In2S2Se (I41md)

In2S2Se was built from In2S2Te (I41md; itself a constructed crystal) by replacing Te by Se.

Method
Our DFT code relaxed the cell in r2SCAN, with our DFT code's soft PAW datasets, plane waves to 500 eV, Gaussian smearing of 0.02 eV. A copy was also relaxed with the hybrid HSE06 (VASP) and PBEsol (our DFT code).

Computing times, on virtual CPUs of a shared AMD EPYC server
Method | k-points | One run
r2SCAN (our DFT code) | 4×4×4 | 76 s on 1 CPU
PBEsol (our DFT code) | 4×4×4 | 39 s on 1 CPU
r2SCAN+D3(BJ) (our DFT code) | 4×4×4 | 35 s on 1 CPU
DD-r2SCANH (our DFT code) | 3×3×3 | 2 min on 2 CPUs
HSE06 (VASP) | 2×2×2 | not given
One run is the wall time to compute the 10-atom cell from scratch, at fixed geometry with those k-points, plus any analysis of its bands, orbitals and charges, which differs between methods. One run of DD-r2SCANH (our DFT code) leaves out the run for its permittivity. Semilocal runs correct the energies, forces and stresses of HSE06 (VASP) for a coarse k-mesh, and a single run's time leaves them out.

The formation energy's elemental references include the S8 molecule. The HSE06 k-mesh is coarse, which can put its gap about 0.05 eV off.

Structure
data_In2S2Se
_symmetry_space_group_name_H-M 'I41md'
_symmetry_Int_Tables_number 109
_cell_length_a 7.402
_cell_length_b 7.402
_cell_length_c 11.408
_cell_angle_alpha 90
_cell_angle_beta 90
_cell_angle_gamma 90
loop_
_atom_site_label
_atom_site_fract_x
_atom_site_fract_y
_atom_site_fract_z
S1 0.2467 0 0.7147
In1 0.2669 0 0.4978
Se1 0 0 0.3592

In has 3 S at 2.48 to 2.54 and 1 Se at 2.53 Å.

Properties
Property | r2SCAN | HSE06 | PBEsol
Band gap (eV) | 2.15 | 2.76 | 1.66
Formation energy (eV/atom) | −0.714 | −0.643 | −0.514
Volume per atom (Å³) | 31.25 | 31.64 | 30.48
Mean static permittivity | 7.5 | n/a | 8.1
Bulk modulus (GPa) | n/a | n/a | 18
Harmonic-mean electron mass (m_e) | 0.280 | 0.279 | 0.246

In r2SCAN the gap is direct; the valence edge is mainly S p and Se p. AK13 in the program VASP disagrees on the harmonic-mean electron mass, giving 0.633 m_e.

Stability
At 0 K, r2SCAN finds no imaginary vibration at the zone centre, though the machine-learned potential PET-OMAD-S finds a vibration that is very soft or unstable.